Relaxed surfaces of LaTa3O9 (Pnma)

Miller indices refer to the conventional cell with roughly a = 6.5 Å, b = 7.6 Å, c = 12.6 Å. A slab's termination, or an adsorbate's site, needn't be the most stable one. Unless it was free, the lattice is the bulk crystal's, which may come from another functional.

A (001) slab (8 La, 72 O and 24 Ta atoms), relaxed in r2SCAN with the first 42 atoms held:
104
Lattice="10.1224 0 0 1.5452 10.0037 0 0 0 28.168" pbc="T T F"
O 1.186 1.569 11.868
O 7.019 6.57 11.868
Ta 0 0 12.123
Ta 2.917 2.501 12.123
Ta 5.834 5.002 12.123
Ta 8.751 7.503 12.123
La 6.311 1.494 12.412
O 4.648 3.433 12.378
La 2.022 6.496 12.412
O 10.482 8.435 12.378
O 8.745 1.279 12.664
O 1.863 4.058 12.664
O 4.456 6.281 12.664
O 7.697 9.06 12.664
O 0.307 0.028 14.084
O 2.842 2.202 14.084
O 6.14 5.03 14.084
O 8.676 7.204 14.084
O 4.775 0.535 14.199
O 7.493 2.865 14.199
O 10.609 5.537 14.199
O 3.205 7.867 14.199
O 10.259 2.792 14.396
O 5.971 7.794 14.396
O 7.404 0.219 14.681
O 3.115 5.221 14.681
Ta 8.929 1.417 14.834
Ta 1.698 3.896 14.834
Ta 4.641 6.419 14.834
Ta 7.532 8.898 14.834
Ta 3.842 1.395 15.676
Ta 6.785 3.918 15.676
Ta 9.676 6.397 15.676
Ta 2.496 8.92 15.676
O 5.26 2.72 15.83
O 11.093 7.722 15.83
O 2.281 0.291 16.115
O 8.115 5.293 16.115
O 9.637 0.365 16.311
O 2.631 3.036 16.311
O 5.349 5.366 16.311
O 8.464 8.038 16.311
O 8.105 2.333 7.73
O 6.753 9.852 7.73
O 3.609 4.645 7.9
O 9.167 7.042 7.904
O 1.937 9.522 7.904
O 3.429 1.948 8.071
O 6.302 4.412 8.071
O 0.722 2.205 8.309
O 6.461 7.126 8.309
O 9.351 9.754 8.342
Ta 2.238 3.412 8.529
O 0.989 4.917 8.499
Ta 5.037 5.812 8.529
O 3.74 7.276 8.499
Ta 9.295 0.99 8.585
Ta 7.898 8.471 8.585
Ta 4.41 0.751 9.145
Ta 7.335 3.259 9.145
Ta 9.948 6.141 9.328
Ta 2.708 8.613 9.328
O 8.663 4.686 9.576
O 4.342 9.66 9.576
O 5.858 2.022 9.705
O 1.459 7.153 9.918
O 8.689 2.074 10.125
O 6.92 9.236 10.125
O 8.857 7.776 10.211
O 11.381 9.941 10.211
O 2.588 3.342 10.334
O 5.053 5.455 10.334
O 3.976 1.035 11.449
O 7.121 3.731 11.449
O 9.85 5.898 11.546
O 2.963 8.673 11.546
La 9.579 3.515 11.893
La 5.36 8.577 11.893
O 10.815 4.732 16.4
O 3.968 7.541 16.4
O 8.189 2.464 16.478
O 6.611 9.79 16.478
O 3.958 1.62 17.85
O 6.546 3.838 17.85
O 9.749 6.521 17.806
O 2.363 8.867 17.806
La 4.034 4.15 17.966
La 10.117 8.86 18.052
La 1.564 1.201 18.298
O 2.47 5.974 18.318
La 7.325 6.14 18.298
Ta 7.987 2.503 18.373
Ta 6.603 9.995 18.373
Ta 10.863 5.058 18.75
Ta 3.639 7.543 18.75
O 9.262 1.205 18.839
O 7.691 8.537 18.839
O 6.511 1.26 18.867
O 8.951 4.036 18.893
O 4.941 9.276 18.893
O 1.765 3.411 18.974
O 5.11 6.28 18.974
O 10.589 5.792 20.304
O 2.955 7.926 20.304

A (010) slab (8 La, 72 O and 24 Ta atoms), relaxed in r2SCAN:
104
Lattice="6.5887 0 0 0 12.528 0 0 0 31.009" pbc="T T F"
O 5.477 3.99 7.718
O 2.755 5.815 7.861
La 0.442 5.914 7.88
O 1.025 8.308 7.851
O 3.652 2.346 8.844
O 1.498 0.826 9.265
O 3.523 8.236 9.271
O 6.565 10.594 9.265
Ta 5.105 3.577 9.441
O 0.704 3.87 9.415
O 5.254 5.773 9.511
Ta 3.33 6.278 9.537
Ta 1.312 8.943 9.53
Ta 2.081 2.656 9.815
O 2.633 10.409 9.76
Ta 6.458 0.037 9.936
Ta 4.654 9.832 9.863
O 4.615 11.885 9.853
O 1.451 6.76 9.977
O 5.977 8.4 10.05
O 5.774 1.774 10.06
O 3.246 4.338 10.115
O 2.224 2.155 11.617
O 5.447 3.994 11.607
O 3.762 6.605 11.627
O 1.434 8.867 11.641
La 2.964 12.119 11.637
O 0.441 12.222 11.645
La 6.289 6.546 11.656
O 4.551 9.953 11.672
O 6.515 1.963 13.281
O 3.146 4.312 13.257
O 4.768 11.984 13.337
Ta 5.225 3.582 13.423
Ta 3.326 6.279 13.414
O 1.453 6.813 13.366
O 6.019 8.376 13.44
Ta 1.48 8.985 13.498
O 2.755 10.476 13.487
Ta 1.929 2.708 13.633
Ta 0.014 0.034 13.738
O 3.97 2.105 13.715
O 0.645 4.188 13.723
Ta 4.761 9.832 13.708
O 1.912 0.522 13.767
O 5.183 5.714 13.785
O 3.495 8.23 13.844
O 0.229 10.596 13.83
La 3.631 0.32 15.519
O 6.181 0.297 15.536
O 2.006 2.552 15.493
O 5.301 3.712 15.516
La 0.337 5.944 15.49
O 2.886 5.967 15.473
O 1.3 8.533 15.481
O 4.594 10.259 15.528
O 1.888 0.55 17.224
O 5.206 5.742 17.242
O 3.523 8.196 17.179
O 0.2 10.562 17.165
O 3.94 2.076 17.286
O 0.676 4.159 17.294
Ta 3.308 6.23 17.271
Ta 1.467 8.96 17.301
Ta 5.223 3.556 17.376
O 6.049 8.316 17.522
Ta 4.774 9.806 17.511
Ta 1.931 2.682 17.586
O 2.725 10.416 17.569
O 4.748 11.979 17.643
Ta 0.032 12.513 17.595
O 3.22 4.301 17.728
O 1.474 6.808 17.672
O 6.44 1.952 17.752
O 1.257 8.839 19.337
O 2.152 2.27 19.402
O 5.518 4.109 19.392
O 3.735 6.57 19.364
La 6.258 6.673 19.372
O 4.729 9.925 19.368
O 0.467 12.187 19.382
La 2.994 12.246 19.353
O 6.54 1.926 20.894
O 2.479 4.49 20.949
O 2.683 10.392 20.959
O 4.745 12.032 21.032
Ta 3.163 6.227 21.073
Ta 1.36 8.96 21.146
Ta 5.376 3.608 21.194
O 1.321 6.907 21.156
O 5.928 8.383 21.249
O 1.96 0.491 21.498
Ta 4.606 9.849 21.479
Ta 0.036 12.514 21.472
O 3.999 2.394 21.594
Ta 1.811 2.687 21.568
O 4.792 5.438 21.744
O 3.271 8.198 21.744
O 0.228 10.556 21.738
O 0.358 3.918 22.165
La 3.736 0.349 23.129
O 6.049 0.449 23.148
O 4.319 10.484 23.158
O 2.182 2.274 23.291

A (001) slab (4 La, 36 O and 12 Ta atoms), relaxed in r2SCAN:
52
Lattice="6.5887 0 0 0 7.6845 0 0 0 27.3258" pbc="T T F"
O 3.388 0.439 7.321
O 3.388 3.404 7.321
O 1.018 1.921 7.396
O 1.686 5.763 7.504
Ta 1.711 0.018 7.899
Ta 1.711 3.824 7.899
La 5.134 1.921 7.989
O 6.29 3.976 8.552
O 6.29 7.551 8.552
O 2.017 0.072 9.716
O 2.017 3.771 9.716
O 6.417 1.921 10.239
Ta 6.56 3.869 10.506
Ta 6.56 7.658 10.506
O 0.533 5.763 10.687
O 4.785 4.084 11.006
La 3.027 5.763 11.047
O 4.785 7.443 11.006
O 0.286 0.195 12.45
O 0.286 3.648 12.45
O 2.803 3.99 12.642
O 2.803 7.536 12.642
O 4.756 1.921 12.929
O 4.762 5.763 13.047
Ta 4.802 0.04 13.235
Ta 4.802 3.803 13.235
Ta 1.508 0.04 14.091
Ta 1.508 3.803 14.091
O 1.468 5.763 14.279
O 1.462 1.921 14.397
O 6.097 3.99 14.684
O 6.097 7.536 14.684
O 3.58 0.195 14.876
O 3.58 3.648 14.876
O 1.49 4.084 16.32
La 6.322 5.763 16.279
O 1.49 7.443 16.32
O 3.827 5.763 16.639
Ta 3.265 3.869 16.82
Ta 3.265 7.658 16.82
O 3.123 1.921 17.086
O 5.311 0.072 17.61
O 5.311 3.771 17.61
O 2.996 3.976 18.774
O 2.996 7.551 18.774
La 1.84 1.921 19.337
Ta 5.006 0.018 19.426
Ta 5.006 3.824 19.426
O 4.98 5.763 19.822
O 4.312 1.921 19.93
O 0.094 0.439 20.005
O 0.094 3.404 20.005

A (101) slab (8 La, 72 O and 24 Ta atoms), relaxed in r2SCAN with the first 42 atoms held:
104
Lattice="7.6845 0 0 0 14.1549 0 0 0 27.2789" pbc="T T F"
La 5.763 2.371 11.719
O 0.131 7.441 11.695
O 3.711 7.441 11.695
La 5.763 9.959 11.988
O 5.763 5.077 12.076
O 1.921 5.373 12.125
Ta 3.859 5.548 12.123
Ta 7.668 5.548 12.123
O 5.763 13.736 12.149
Ta 0.017 13.562 12.151
Ta 3.825 13.562 12.151
O 1.921 14.032 12.198
La 1.921 9.15 12.286
La 1.921 2.584 12.555
O 3.973 11.668 12.579
O 7.554 11.668 12.579
O 4.056 1.334 13.148
O 7.471 1.334 13.148
O 0.131 4.039 13.628
O 3.711 4.039 13.628
O 4.056 9.369 13.651
O 7.471 9.369 13.651
O 4.093 6.369 13.982
O 7.433 6.369 13.982
O 1.921 10.978 14.313
O 0.251 13.28 14.298
O 3.591 13.28 14.298
O 5.763 11.186 14.53
O 1.921 7.991 14.563
Ta 0.017 11.283 14.675
Ta 3.825 11.283 14.675
O 1.921 1.365 14.8
Ta 0 0.944 15.053
Ta 3.842 0.944 15.053
Ta 0 8.021 15.053
Ta 3.842 8.021 15.053
O 5.763 0.523 15.305
Ta 3.859 4.76 15.43
Ta 7.668 4.76 15.43
O 5.763 8.052 15.542
O 1.921 4.857 15.575
O 5.763 5.065 15.792
O 3.995 12.588 7.896
O 7.532 12.588 7.896
O 4 9.266 8.251
O 7.527 9.266 8.251
O 1.921 0.217 8.623
O 0.092 2.221 8.566
O 3.751 2.221 8.566
O 1.921 4.339 8.614
O 5.763 0.346 8.664
O 5.763 4.06 8.881
Ta 0.001 0.149 8.963
Ta 3.841 0.149 8.963
O 1.921 11.033 8.997
Ta 3.844 11.08 9.02
Ta 7.682 11.08 9.02
Ta 0.055 3.988 9.12
Ta 3.788 3.988 9.12
O 1.921 7.851 9.62
O 5.763 11.047 9.622
O 3.955 5.951 9.73
O 7.571 5.951 9.73
Ta 3.851 7.982 9.692
Ta 7.676 7.982 9.692
O 5.763 8.076 10.058
O 0.17 12.76 10.313
O 3.673 12.76 10.313
O 3.979 0.936 10.746
O 7.548 0.936 10.746
O 0.194 9.725 10.679
O 3.648 9.725 10.679
O 0.156 3.69 10.997
O 3.686 3.69 10.997
O 4.094 2.807 15.743
O 7.433 2.807 15.743
O 0.238 9.64 16.137
O 3.604 9.64 16.137
O 4.074 12.044 16.432
O 7.452 12.044 16.432
O 0.243 6.692 16.512
O 3.599 6.692 16.512
O 0.222 0.52 16.983
O 3.62 0.52 16.983
O 1.921 2.408 17.481
La 5.763 13.461 17.663
O 0.159 4.38 17.752
O 3.683 4.38 17.752
O 5.763 10.43 17.758
O 5.763 2.062 17.942
Ta 0.036 2.412 17.901
Ta 3.806 2.412 17.901
La 1.921 5.92 17.945
La 5.763 8.067 17.995
Ta 0.047 10.73 17.989
Ta 3.795 10.73 17.989
O 1.921 11.11 17.97
La 1.921 13.888 18.726
O 3.852 8.997 18.808
O 7.675 8.997 18.808
O 4.044 12.299 19.025
O 7.482 12.299 19.025
O 0.398 1.513 19.451
O 3.445 1.513 19.451

A (100) slab (8 La, 72 O and 24 Ta atoms), relaxed in r2SCAN with the first 40 atoms held:
104
Lattice="7.6845 0 0 0 12.528 0 0 0 28.9161" pbc="T T F"
O 0.131 8.34 12.126
O 3.711 8.34 12.126
O 1.921 3.991 12.797
O 5.763 3.707 12.892
Ta 0.017 3.553 12.975
Ta 3.825 3.553 12.975
O 4.056 5.723 12.96
O 7.471 5.723 12.96
Ta 3.859 9.817 13.386
Ta 7.668 9.817 13.386
O 0.213 11.987 13.401
O 3.629 11.987 13.401
O 1.921 9.971 13.469
O 5.763 10.255 13.564
O 3.973 2.076 14.235
O 7.554 2.076 14.235
O 1.921 6.519 14.409
La 5.763 0.289 14.507
O 4.093 8.225 14.649
O 7.433 8.225 14.649
Ta 0 6.264 14.828
Ta 3.842 6.264 14.828
O 0.251 4.303 15.006
O 3.591 4.303 15.006
La 1.921 12.239 15.148
O 5.763 6.009 15.247
O 0.131 10.452 15.42
O 3.711 10.452 15.42
O 1.921 2.273 16.092
O 5.763 2.557 16.186
O 4.056 0.541 16.255
O 7.471 0.541 16.255
Ta 0.017 2.711 16.269
Ta 3.825 2.711 16.269
O 0.213 6.805 16.695
O 3.629 6.805 16.695
Ta 3.859 8.975 16.68
Ta 7.668 8.975 16.68
O 1.921 8.821 16.763
O 5.763 8.537 16.858
O 1.921 6.141 7.658
O 5.763 6.019 8.125
O 3.909 8.09 8.16
O 7.618 8.09 8.16
Ta 0.064 6.19 8.291
Ta 3.778 6.19 8.291
O 0.104 4.166 8.435
O 3.738 4.166 8.435
La 1.921 12.286 8.68
O 0.366 10.574 8.946
O 3.477 10.574 8.946
O 1.921 2.317 9.367
O 5.763 2.618 9.505
O 3.978 0.678 9.63
O 7.548 0.678 9.63
Ta 3.855 2.799 9.746
Ta 7.671 2.799 9.746
Ta 0.019 9.058 9.886
Ta 3.823 9.058 9.886
O 0.192 6.49 10.097
O 3.65 6.49 10.097
O 1.921 8.622 10.201
O 5.763 8.589 10.164
O 4.022 4.179 11.034
O 7.505 4.179 11.034
O 1.921 12.265 11.094
La 5.763 6.083 11.257
O 4.121 10.584 11.415
O 7.405 10.584 11.415
Ta 3.877 12.517 11.438
Ta 7.65 12.517 11.438
O 0.277 1.962 11.775
O 3.566 1.962 11.775
La 1.921 6.673 11.845
O 5.763 0.303 11.954
O 3.999 4.215 17.486
O 7.528 4.215 17.486
La 5.763 6.053 17.823
O 1.921 12.236 17.807
O 4.114 10.585 17.96
O 7.413 10.585 17.96
Ta 0.022 0.149 18.132
Ta 3.82 0.149 18.132
O 0.321 1.97 18.405
O 3.521 1.97 18.405
O 5.763 0.36 18.492
La 1.921 6.558 18.494
O 0.156 8.374 18.79
O 3.687 8.374 18.79
O 5.763 3.334 19.289
O 1.921 4.15 19.356
Ta 0.012 3.813 19.511
Ta 3.83 3.813 19.511
O 4.099 5.648 19.673
O 7.428 5.648 19.673
Ta 3.861 9.993 19.783
Ta 7.666 9.993 19.783
O 0.022 11.921 20.027
O 3.82 11.921 20.027
O 1.921 9.837 20.32
O 5.763 9.779 20.374
La 5.763 1.469 20.798
O 3.97 2.778 21.08
O 7.557 2.778 21.08
